Relaxed surfaces of Be2SeS (P-4m2)

Miller indices refer to the conventional cell with roughly a = 3.5 Å, c = 5.0 Å. A slab's termination, or an adsorbate's site, needn't be the most stable one. Unless it was free, the lattice is the bulk crystal's, which may come from another functional.

A (100) slab (8 Be, 4 S and 4 Se atoms), relaxed in r2SCAN with the first 8 atoms held:
16
Lattice="3.5474 0 0 0 5.0124 0 0 0 26.3157" pbc="T T F"
Se 0 0 10.497
Be 1.774 1.32 10.497
S 1.774 2.506 12.271
Be 0 3.692 12.271
Se 0 0 14.045
Be 1.774 1.32 14.045
S 1.774 2.506 15.818
Be 0 3.692 15.818
Se 0 4.97 6.791
Be 1.774 0.98 7.401
Be 0 3.722 8.641
S 1.774 2.525 8.743
Se 0 0.012 17.614
Be 1.774 1.33 17.626
Be 0 3.38 19.007
S 1.774 2.456 19.396

A (112) slab (14 Be, 7 S and 7 Se atoms), relaxed in r2SCAN:
28
Lattice="5.0167 0 0 0 7.0917 0 0 0 24.6326" pbc="T T F"
Se 0.018 3.573 6.813
S 4.998 7.048 6.98
Be 4.099 1.724 7.375
Be 3.986 5.348 7.426
Be 1.174 3.594 8.723
Be 1.207 7.028 8.683
Se 2.447 1.775 8.754
S 2.447 5.302 8.783
S 4.968 3.536 10.518
Be 3.716 5.262 10.516
Se 4.973 7.089 10.549
Be 3.701 1.815 10.598
S 2.452 1.765 12.316
Be 1.195 3.488 12.254
Se 2.451 5.311 12.316
Be 1.195 0.042 12.378
Be 3.701 1.715 14.034
Se 4.973 3.534 14.084
Be 3.716 5.36 14.117
S 4.968 7.086 14.115
S 2.447 5.32 15.849
Se 2.447 1.755 15.879
Be 1.207 3.594 15.949
Be 1.174 7.028 15.909
Be 3.986 5.274 17.207
Be 4.099 1.807 17.257
S 4.998 3.574 17.652
Se 0.018 7.05 17.819
